Relaxed surfaces of TiAl2Ta (I4/mmm)

Miller indices refer to the conventional cell with roughly a = 4.0 Å, c = 8.4 Å. A slab's termination, or an adsorbate's site, needn't be the most stable one. Unless it was free, the lattice is the bulk crystal's, which may come from another functional.

A (112) slab (14 Al, 7 Ta and 7 Ti atoms), relaxed in r2SCAN:
28
Lattice="4.9655 0 0 0 5.6298 0 0 0 28.8134" pbc="T T F"
Al 4.043 1.383 7.345
Al 4.043 4.247 7.345
Ti 1.574 2.815 7.52
Ta 1.559 0 7.579
Ti 4.943 0 9.778
Al 2.464 1.399 9.767
Ta 4.95 2.815 9.762
Al 2.464 4.231 9.767
Ta 3.359 0 12.104
Al 0.873 1.414 12.086
Ti 3.363 2.815 12.07
Al 0.873 4.216 12.086
Ti 1.774 0 14.407
Al 4.257 1.41 14.407
Ta 1.774 2.815 14.407
Al 4.257 4.22 14.407
Ta 0.189 0 16.71
Al 2.675 1.414 16.727
Ti 0.185 2.815 16.743
Al 2.675 4.216 16.727
Ti 3.571 0 19.035
Al 1.084 1.399 19.046
Al 1.084 4.231 19.046
Ta 3.564 2.815 19.051
Ta 1.989 0 21.234
Ti 1.974 2.815 21.293
Al 4.471 1.383 21.469
Al 4.471 4.247 21.469

A (100) slab (14 Al, 7 Ta and 7 Ti atoms), relaxed in r2SCAN:
28
Lattice="3.9809 0 0 0 8.1811 0 0 0 26.8426" pbc="T T F"
Ti 0 0 7.504
Al 1.99 2.089 7.456
Ta 0 4.091 7.524
Al 1.99 6.092 7.456
Ta 1.99 0 9.429
Al 0 2.054 9.405
Al 0 6.127 9.405
Ti 1.99 4.091 9.458
Ti 0 0 11.427
Al 1.99 2.044 11.431
Ta 0 4.091 11.448
Al 1.99 6.137 11.431
Ta 1.99 0 13.421
Al 0 2.041 13.421
Ti 1.99 4.091 13.421
Al 0 6.14 13.421
Ti 0 0 15.416
Al 1.99 2.044 15.412
Ta 0 4.091 15.395
Al 1.99 6.137 15.412
Ta 1.99 0 17.413
Al 0 2.054 17.438
Ti 1.99 4.091 17.385
Al 0 6.127 17.438
Ti 0 0 19.338
Ta 0 4.091 19.319
Al 1.99 2.089 19.386
Al 1.99 6.092 19.386

A (101) slab (16 Al, 8 Ta and 8 Ti atoms), relaxed in r2SCAN:
32
Lattice="3.9809 0 0 0 9.0982 0 0 0 29.2183" pbc="T T F"
Ti 0 9.067 7.675
Al 1.99 1.817 8.375
Al 0 6.344 8.354
Ta 0 3.626 9.208
Ta 1.99 8.24 9.331
Al 1.99 5.471 10.039
Al 0 0.984 10.183
Ti 1.99 2.82 11.029
Ti 0 7.347 11.042
Al 0 4.636 11.86
Al 1.99 0.103 11.979
Ta 1.99 6.466 12.804
Ta 0 1.949 12.857
Al 1.99 3.773 13.696
Al 0 8.323 13.73
Ti 0 5.591 14.566
Ti 1.99 1.089 14.652
Al 0 2.907 15.522
Al 1.99 7.456 15.489
Ta 0 0.214 16.415
Ta 1.99 4.731 16.361
Al 0 6.577 17.239
Al 1.99 2.044 17.358
Ti 0 3.86 18.19
Ti 1.99 8.432 18.176
Al 1.99 5.696 19.035
Al 0 1.209 19.179
Ta 0 7.539 19.888
Ta 1.99 3.054 20.01
Al 0 4.863 20.843
Al 1.99 0.336 20.865
Ti 1.99 6.712 21.543

A (213) slab (28 Al, 14 Ta and 14 Ti atoms), relaxed in r2SCAN:
56
Lattice="8.9015 0 0 -1.7803 9.7701 0 0 0 25.3352" pbc="T T F"
Ti 0.012 0.069 7.678
Al 0.92 2.729 7.868
Al 0.008 7.681 7.914
Ta 2.621 0.558 8.303
Ta 1.68 5.433 8.34
Al 3.539 3.23 8.463
Al 2.642 8.081 8.464
Ti 5.341 0.97 8.967
Ti 4.397 5.868 8.99
Al 6.253 3.725 9.177
Al 5.344 8.542 9.291
Ta 7.122 6.402 9.693
Ta 8.011 1.461 9.757
Al -0.041 4.169 10.009
Al -0.874 9.046 10.122
Ti 1.787 1.944 10.461
Ti 0.899 6.805 10.473
Al 2.661 4.626 10.78
Al 1.793 9.519 10.792
Ta 4.475 2.44 11.131
Ta 3.58 7.322 11.172
Al 5.35 5.136 11.524
Al 6.226 0.242 11.561
Ti 7.116 2.978 11.906
Ti 6.234 7.837 11.958
Al -0.022 0.73 12.327
Al -0.923 5.619 12.283
Ta 0.873 3.417 12.649
Ta 0.018 8.281 12.686
Al 2.692 1.197 13.008
Al 1.814 6.079 13.052
Ti 3.557 3.861 13.378
Ti 2.675 8.719 13.429
Al 5.346 1.685 13.774
Al 4.442 6.562 13.811
Ta 6.211 4.376 14.163
Ta 5.317 9.258 14.204
Al 7.998 2.178 14.544
Al 7.13 7.072 14.555
Ti -0.008 4.892 14.862
Ti -0.897 9.753 14.874
Al 1.764 2.652 15.214
Al 0.931 7.528 15.326
Ta 3.561 0.466 15.579
Ta 2.669 5.295 15.643
Al 4.448 3.155 16.044
Al 3.539 7.972 16.158
Ti 5.395 5.829 16.345
Ti 6.231 0.957 16.368
Al 7.15 3.616 16.871
Al 6.253 8.468 16.872
Ta 0.05 1.369 17.032
Ta -0.79 6.264 16.995
Al 0.882 4.016 17.421
Al -0.03 8.968 17.467
Ti 2.658 1.859 17.657
